Relaxed structures: P63/mmc NiSb(10-11) on Fm-3m MgO(100)

3 cells of NiSb(10-11) on 8 of MgO(100), with [01-1-1] along [001]; the film is strained by +0.8% and −3.4% in the plane and +1.3% along its normal. The learned potential PET-MAD placed the film on the substrate, for up to three pairs of terminations. DFT then relaxed up to 6 Å on each side of the interface, with the rest of the substrate held and the rest of the film rigid, and the same atoms of each slab alone.

The interface (72 Mg, 30 Ni, 72 O and 30 Sb atoms), relaxed in r2SCAN+rVV10:
204
Lattice="5.9181 5.9181 0 -5.9181 5.9181 0 0 0 44.8" pbc="T T F"
O 1.477 1.479 6.539
O -1.482 4.438 6.539
O 1.477 4.438 6.539
O 4.436 4.438 6.539
O -1.482 7.397 6.539
O 1.477 7.398 6.539
O 4.436 7.397 6.539
O 1.477 10.357 6.539
Mg -0.003 2.959 6.555
Mg 2.956 2.959 6.555
Mg -2.962 5.918 6.555
Mg -0.003 5.918 6.555
Mg 2.956 5.918 6.555
Mg 5.915 5.918 6.555
Mg -0.003 8.877 6.555
Mg 2.956 8.877 6.555
Mg 1.477 1.479 8.643
Mg -1.482 4.439 8.643
Mg 1.477 4.439 8.643
Mg 4.436 4.439 8.643
Mg -1.482 7.397 8.643
Mg 1.477 7.397 8.643
Mg 4.436 7.397 8.643
Mg 1.477 10.357 8.643
O -0.003 2.958 8.662
O 2.956 2.959 8.662
O -2.962 5.918 8.662
O -0.003 5.918 8.662
O 2.956 5.918 8.662
O 5.915 5.918 8.662
O -0.003 8.877 8.662
O 2.956 8.877 8.662
Mg -0.002 2.959 10.738
Mg 2.957 2.959 10.738
Mg -2.961 5.918 10.738
Mg -0.002 5.918 10.738
Mg 2.957 5.918 10.738
Mg 5.916 5.918 10.738
Mg -0.002 8.877 10.738
Mg 2.957 8.877 10.738
O 1.478 1.479 10.755
O -1.481 4.438 10.755
O 1.478 4.438 10.755
O 4.437 4.438 10.755
O -1.481 7.397 10.755
O 1.478 7.397 10.755
O 4.437 7.397 10.755
O 1.478 10.356 10.755
O 0 0 12.838
Mg -1.48 1.48 12.838
Mg 1.48 1.48 12.838
O -2.959 2.959 12.838
O 0 2.959 12.838
O 2.959 2.959 12.838
Mg -4.439 4.439 12.838
Mg -1.48 4.439 12.838
Mg 1.479 4.439 12.838
Mg 4.439 4.439 12.838
O -2.959 5.918 12.838
O 0 5.918 12.838
O 2.959 5.918 12.838
Mg -1.48 7.398 12.838
Mg 1.479 7.398 12.838
O 0 8.877 12.838
Mg 0 0 14.93
O -1.48 1.48 14.93
O 1.48 1.48 14.93
Mg -2.959 2.959 14.93
Mg 0 2.959 14.93
Mg 2.959 2.959 14.93
O -4.439 4.439 14.93
O -1.48 4.439 14.93
O 1.479 4.439 14.93
O 4.439 4.439 14.93
Mg -2.959 5.918 14.93
Mg 0 5.918 14.93
Mg 2.959 5.918 14.93
O -1.48 7.398 14.93
O 1.479 7.398 14.93
Mg 0 8.877 14.93
O 0 0 17.022
Mg -1.48 1.48 17.022
Mg 1.48 1.48 17.022
O -2.959 2.959 17.022
O 0 2.959 17.022
O 2.959 2.959 17.022
Mg -4.439 4.439 17.022
Mg -1.48 4.439 17.022
Mg 1.479 4.439 17.022
Mg 4.439 4.439 17.022
O -2.959 5.918 17.022
O 0 5.918 17.022
O 2.959 5.918 17.022
Mg -1.48 7.398 17.022
Mg 1.479 7.398 17.022
O 0 8.877 17.022
O 1.48 1.479 19.123
Mg 0.001 2.958 19.12
O -1.479 4.439 19.114
O 1.488 4.439 19.127
O 4.439 4.439 19.126
Mg -2.959 5.92 19.12
Mg 0.001 5.919 19.12
Mg 2.964 5.92 19.125
Mg 5.913 5.92 19.125
O -1.479 7.4 19.119
O 1.48 7.398 19.123
O 4.439 7.396 19.119
Mg -2.954 8.876 19.125
Mg -0.005 8.876 19.125
Mg 2.959 8.876 19.12
O 1.472 10.357 19.127
Mg -1.481 1.487 21.224
O 0.001 2.951 21.206
Mg -1.482 4.439 21.205
Mg 1.495 4.439 21.219
Mg 4.437 4.439 21.236
O -2.958 5.927 21.206
O 0.001 5.927 21.206
O 2.984 5.921 21.246
O 5.894 5.92 21.246
Mg -4.436 7.397 21.222
Mg -1.481 7.391 21.224
Mg 1.482 7.398 21.222
O -2.934 8.875 21.246
O -0.024 8.875 21.246
O 2.96 8.869 21.206
Mg 1.47 10.357 21.218
O -1.48 4.439 23.241
Mg -2.996 2.997 23.314
Mg 0.036 3.002 23.296
O 1.494 4.439 23.281
Mg -2.996 5.88 23.314
Mg 0.036 5.875 23.296
O -4.435 7.393 23.282
O 1.484 7.402 23.282
O 1.469 10.357 23.276
O -1.479 1.514 23.439
Mg 2.911 2.939 23.38
O 4.434 4.439 23.428
Mg -5.874 5.943 23.365
Mg 2.911 5.939 23.38
O -1.479 7.364 23.439
Mg 0.044 8.853 23.365
Ni -1.458 2.254 25.38
Ni -1.458 6.627 25.38
Ni -1.461 10.358 25.402
Sb 0.78 2.464 26.437
Sb 0.78 6.417 26.437
Sb 0.807 10.358 26.437
Sb -1.871 4.44 26.644
Ni 2.343 4.44 26.797
Ni -3.518 6.399 26.798
Ni 2.4 8.4 26.798
Sb 3.952 6.357 26.912
Sb -1.966 8.441 26.912
Ni 0.302 0.505 28.102
Ni 0.283 4.44 28.114
Ni 0.302 8.376 28.102
Sb 2.5 4.44 29.349
Sb -3.402 6.414 29.337
Sb 2.516 8.384 29.337
Ni -1.799 4.44 29.42
Ni 4.152 6.397 29.523
Ni -1.766 8.402 29.523
Sb -0.147 2.473 29.715
Sb -0.147 6.408 29.715
Sb -0.118 10.359 29.708
Ni 2.085 2.467 30.95
Ni -3.833 4.44 30.95
Ni 2.085 6.413 30.95
Sb -1.593 4.441 32.148
Sb 4.325 6.414 32.148
Sb -1.593 8.387 32.148
Ni 0.032 2.468 32.38
Ni 0.032 6.413 32.38
Ni 0.032 10.359 32.38
Sb 1.658 4.44 32.611
Sb -4.261 6.413 32.611
Sb 1.658 8.386 32.611
Ni -2.01 2.469 33.786
Ni 3.908 4.441 33.786
Ni -2.011 6.414 33.786
Sb 0.22 2.469 35.034
Sb 0.22 6.414 35.034
Sb 0.22 10.36 35.034
Ni 1.868 4.443 35.229
Ni -4.05 6.416 35.229
Ni 1.868 8.389 35.229
Sb -2.438 4.442 35.416
Sb 3.48 6.415 35.416
Sb -2.438 8.388 35.416
Ni -0.174 0.495 36.65
Ni -0.174 4.44 36.65
Ni -0.174 8.386 36.65
Ni -2.312 4.437 37.877
Sb 2.071 4.438 37.892
Sb -3.847 6.411 37.892
Ni 3.606 6.41 37.877
Ni -2.312 8.383 37.877
Sb 2.071 8.383 37.892
Sb -0.703 2.467 38.35
Sb -0.703 6.413 38.35
Sb -0.703 10.358 38.35

The strained slab of P63/mmc NiSb(10-11) alone (30 Ni and 30 Sb atoms), relaxed in r2SCAN+rVV10:
60
Lattice="5.9181 5.9181 0 -5.9181 5.9181 0 0 0 25.92" pbc="T T F"
Ni -1.441 2.469 6.553
Ni -1.441 6.415 6.553
Ni -1.441 10.36 6.553
Sb 0.844 2.468 7.338
Sb 0.844 6.414 7.338
Sb 0.844 10.36 7.337
Ni 2.375 4.441 7.841
Ni -3.543 6.414 7.841
Ni 2.375 8.387 7.841
Sb -1.937 4.441 7.856
Sb 3.981 6.414 7.856
Sb -1.937 8.387 7.856
Ni 0.303 0.496 9.109
Ni 0.303 4.441 9.109
Ni 0.303 8.386 9.109
Sb 2.529 4.441 10.354
Sb -3.39 6.414 10.354
Sb 2.529 8.386 10.354
Ni -1.747 4.441 10.511
Ni 4.171 6.414 10.511
Ni -1.747 8.387 10.511
Sb -0.1 2.469 10.707
Sb -0.1 6.414 10.707
Sb -0.1 10.36 10.707
Ni 2.122 2.468 11.954
Ni -3.796 4.441 11.954
Ni 2.122 6.413 11.954
Sb -1.556 4.442 13.152
Sb 4.363 6.414 13.152
Sb -1.556 8.387 13.152
Ni 0.069 2.468 13.384
Ni 0.069 6.414 13.384
Ni 0.069 10.359 13.384
Sb 1.695 4.441 13.616
Sb -4.223 6.413 13.616
Sb 1.695 8.386 13.616
Ni -1.973 2.469 14.791
Ni 3.945 4.442 14.791
Ni -1.973 6.415 14.791
Sb 0.257 2.469 16.038
Sb 0.257 6.415 16.038
Sb 0.257 10.36 16.038
Ni 1.905 4.444 16.233
Ni -4.013 6.416 16.233
Ni 1.905 8.389 16.233
Sb -2.4 4.443 16.421
Sb 3.518 6.416 16.421
Sb -2.4 8.388 16.421
Ni -0.136 0.495 17.654
Ni -0.136 4.441 17.654
Ni -0.136 8.386 17.654
Ni -2.275 4.438 18.882
Sb 2.109 4.439 18.896
Sb -3.81 6.411 18.896
Ni 3.643 6.41 18.882
Ni -2.275 8.383 18.882
Sb 2.109 8.384 18.896
Sb -0.666 2.468 19.354
Sb -0.666 6.413 19.354
Sb -0.666 10.358 19.354

The interface (72 Mg, 30 Ni, 72 O and 30 Sb atoms), relaxed in r2SCAN+rVV10:
204
Lattice="5.9181 5.9181 0 -5.9181 5.9181 0 0 0 46.08" pbc="T T F"
O 1.477 1.479 6.78
Mg -0.003 2.959 6.796
Mg 2.956 2.959 6.796
O -1.482 4.438 6.78
O 1.477 4.438 6.78
O 4.436 4.438 6.78
Mg -2.962 5.918 6.796
Mg -0.003 5.918 6.796
Mg 2.956 5.918 6.796
Mg 5.915 5.918 6.796
O -1.482 7.397 6.78
O 1.477 7.398 6.78
O 4.436 7.397 6.78
Mg -0.003 8.877 6.796
Mg 2.956 8.877 6.796
O 1.477 10.357 6.78
Mg 1.477 1.479 8.884
O -0.003 2.958 8.903
O 2.956 2.959 8.903
Mg -1.482 4.439 8.884
Mg 1.477 4.439 8.884
Mg 4.436 4.439 8.884
O -2.962 5.918 8.903
O -0.003 5.918 8.903
O 2.956 5.918 8.903
O 5.915 5.918 8.903
Mg -1.482 7.397 8.884
Mg 1.477 7.397 8.884
Mg 4.436 7.397 8.884
O -0.003 8.877 8.903
O 2.956 8.877 8.903
Mg 1.477 10.357 8.884
O 1.478 1.479 10.996
Mg -0.002 2.959 10.979
Mg 2.957 2.959 10.979
O -1.481 4.438 10.996
O 1.478 4.438 10.996
O 4.437 4.438 10.996
Mg -2.961 5.918 10.979
Mg -0.002 5.918 10.979
Mg 2.957 5.918 10.979
Mg 5.916 5.918 10.979
O -1.481 7.397 10.996
O 1.478 7.397 10.996
O 4.437 7.397 10.996
Mg -0.002 8.877 10.979
Mg 2.957 8.877 10.979
O 1.478 10.356 10.996
O 0 0 13.079
Mg -1.48 1.48 13.079
Mg 1.48 1.48 13.079
O -2.959 2.959 13.079
O 0 2.959 13.079
O 2.959 2.959 13.079
Mg -4.439 4.439 13.079
Mg -1.48 4.439 13.079
Mg 1.479 4.439 13.079
Mg 4.439 4.439 13.079
O -2.959 5.918 13.079
O 0 5.918 13.079
O 2.959 5.918 13.079
Mg -1.48 7.398 13.079
Mg 1.479 7.398 13.079
O 0 8.877 13.079
Mg 0 0 15.171
O -1.48 1.48 15.171
O 1.48 1.48 15.171
Mg -2.959 2.959 15.171
Mg 0 2.959 15.171
Mg 2.959 2.959 15.171
O -4.439 4.439 15.171
O -1.48 4.439 15.171
O 1.479 4.439 15.171
O 4.439 4.439 15.171
Mg -2.959 5.918 15.171
Mg 0 5.918 15.171
Mg 2.959 5.918 15.171
O -1.48 7.398 15.171
O 1.479 7.398 15.171
Mg 0 8.877 15.171
O 0 0 17.264
Mg -1.48 1.48 17.264
Mg 1.48 1.48 17.264
O -2.959 2.959 17.264
O 0 2.959 17.264
O 2.959 2.959 17.264
Mg -4.439 4.439 17.264
Mg -1.48 4.439 17.264
Mg 1.479 4.439 17.264
Mg 4.439 4.439 17.264
O -2.959 5.918 17.264
O 0 5.918 17.264
O 2.959 5.918 17.264
Mg -1.48 7.398 17.264
Mg 1.479 7.398 17.264
O 0 8.877 17.264
Mg 0.001 0 19.366
O -1.478 1.48 19.363
O 1.48 1.479 19.364
Mg -2.959 2.959 19.365
Mg 0 2.959 19.365
Mg 2.959 2.959 19.366
O -4.438 4.439 19.363
O -1.48 4.439 19.363
O 1.48 4.438 19.362
O 4.439 4.438 19.363
Mg -2.959 5.918 19.366
Mg -0.001 5.918 19.365
Mg 2.96 5.918 19.364
O -1.48 7.398 19.363
O 1.48 7.398 19.362
Mg 0 8.877 19.365
Mg -1.475 1.48 21.467
Mg 1.478 1.48 21.472
O -2.958 2.96 21.459
O 0.001 2.959 21.462
O 2.959 2.958 21.463
Mg -1.478 4.438 21.469
Mg 1.479 4.439 21.466
O -5.915 5.918 21.465
O -2.96 5.918 21.467
O -0.002 5.918 21.458
O 2.962 5.918 21.456
Mg -1.48 7.398 21.469
Mg 1.479 7.398 21.464
O -0.001 8.877 21.46
Mg -1.477 10.357 21.468
Mg 1.478 10.356 21.47
Mg 2.956 5.918 23.541
O -1.475 1.477 23.576
O 1.476 1.483 23.591
Mg 0.003 2.967 23.568
Mg 2.956 2.959 23.559
O -1.476 4.433 23.58
O 1.48 4.446 23.571
O 4.443 4.444 23.577
Mg -5.914 5.915 23.574
Mg -2.962 5.918 23.564
Mg 0.001 5.921 23.556
O -1.475 7.4 23.582
O 1.481 7.394 23.564
Mg 0.002 8.869 23.561
Mg 2.956 8.877 23.55
O 1.478 10.349 23.583
Sb 3.354 3.718 26.644
Sb 3.367 7.668 26.632
Sb -2.579 5.695 26.659
Sb 0.601 1.743 26.981
Sb 0.589 5.689 27.014
Ni -0.949 7.668 27.04
Sb 0.595 9.65 26.996
Ni -0.948 3.717 27.057
Ni 4.971 5.697 27.075
Ni -3.116 3.727 28.272
Ni 2.801 5.691 28.259
Ni -3.114 7.663 28.28
Sb -0.883 3.719 29.526
Sb 5.027 5.695 29.543
Sb -0.877 7.668 29.512
Ni 0.727 1.748 29.676
Ni 0.737 5.694 29.685
Ni 0.731 9.639 29.68
Sb 2.394 3.718 29.875
Sb -3.53 5.695 29.884
Sb 2.4 7.668 29.868
Ni -1.313 1.75 31.166
Ni -1.314 5.696 31.153
Ni -1.314 9.635 31.16
Sb 0.928 1.749 32.328
Sb 0.928 5.694 32.328
Sb 0.928 9.64 32.328
Ni 2.553 3.721 32.56
Ni -3.365 5.694 32.56
Ni 2.553 7.666 32.56
Sb -1.739 3.72 32.792
Sb 4.179 5.693 32.792
Sb -1.739 7.666 32.792
Ni 0.501 3.721 33.99
Ni -5.417 5.693 33.99
Ni 0.501 7.666 33.99
Sb 2.74 3.722 35.199
Sb -3.178 5.695 35.199
Sb 2.74 7.668 35.199
Ni -1.549 3.722 35.414
Ni 4.369 5.695 35.414
Ni -1.549 7.668 35.414
Sb 0.088 1.749 35.593
Sb 0.088 5.694 35.593
Sb 0.088 9.64 35.593
Ni -3.59 3.72 36.82
Ni 2.328 5.693 36.82
Ni -3.59 7.666 36.82
Ni 0.266 1.747 38.12
Sb -1.345 3.72 38.05
Ni 0.266 5.692 38.12
Sb 4.573 5.692 38.05
Sb -1.345 7.665 38.05
Ni 0.266 9.638 38.12
Sb 1.793 3.721 38.582
Sb -4.125 5.694 38.582
Sb 1.793 7.666 38.582
Ni -1.853 5.692 39.383
Ni 4.065 7.665 39.383
Ni -1.853 9.637 39.383

The strained slab of P63/mmc NiSb(10-11) alone (30 Ni and 30 Sb atoms), relaxed in r2SCAN+rVV10:
60
Lattice="5.9181 5.9181 0 -5.9181 5.9181 0 0 0 25.92" pbc="T T F"
Sb 3.359 3.72 6.572
Sb -2.559 5.692 6.572
Sb 3.359 7.665 6.573
Sb 0.592 1.747 6.983
Ni -0.949 3.72 7.048
Sb 0.593 5.692 6.982
Ni 4.969 5.692 7.048
Ni -0.949 7.665 7.048
Sb 0.593 9.638 6.982
Ni -3.108 3.72 8.237
Ni 2.81 5.693 8.237
Ni -3.108 7.665 8.236
Sb -0.87 3.72 9.508
Sb 5.049 5.693 9.508
Sb -0.87 7.665 9.508
Ni 0.757 1.748 9.664
Ni 0.757 5.693 9.663
Ni 0.757 9.639 9.663
Sb 2.422 3.72 9.842
Sb -3.496 5.693 9.842
Sb 2.422 7.666 9.842
Ni -1.285 1.747 11.133
Ni -1.285 5.693 11.133
Ni -1.285 9.638 11.133
Sb 0.964 1.748 12.303
Sb 0.964 5.694 12.303
Sb 0.964 9.639 12.303
Ni 2.589 3.72 12.536
Ni -3.33 5.693 12.536
Ni 2.589 7.666 12.536
Sb -1.704 3.72 12.767
Sb 4.215 5.692 12.767
Sb -1.704 7.665 12.767
Ni 0.537 3.72 13.965
Ni -5.382 5.693 13.965
Ni 0.536 7.665 13.965
Sb 2.776 3.721 15.174
Sb -3.142 5.694 15.174
Sb 2.776 7.667 15.174
Ni -1.513 3.722 15.389
Ni 4.405 5.694 15.389
Ni -1.513 7.667 15.389
Sb 0.124 1.748 15.568
Sb 0.124 5.694 15.568
Sb 0.124 9.639 15.568
Ni -3.555 3.72 16.795
Ni 2.363 5.692 16.795
Ni -3.555 7.665 16.795
Sb -1.309 3.719 18.025
Sb 4.609 5.692 18.025
Sb -1.309 7.664 18.025
Ni 0.301 1.746 18.095
Ni 0.301 5.691 18.095
Ni 0.301 9.637 18.095
Sb 1.828 3.72 18.557
Sb -4.09 5.693 18.557
Sb 1.828 7.666 18.557
Ni -1.818 5.691 19.358
Ni 4.101 7.664 19.358
Ni -1.818 9.637 19.358
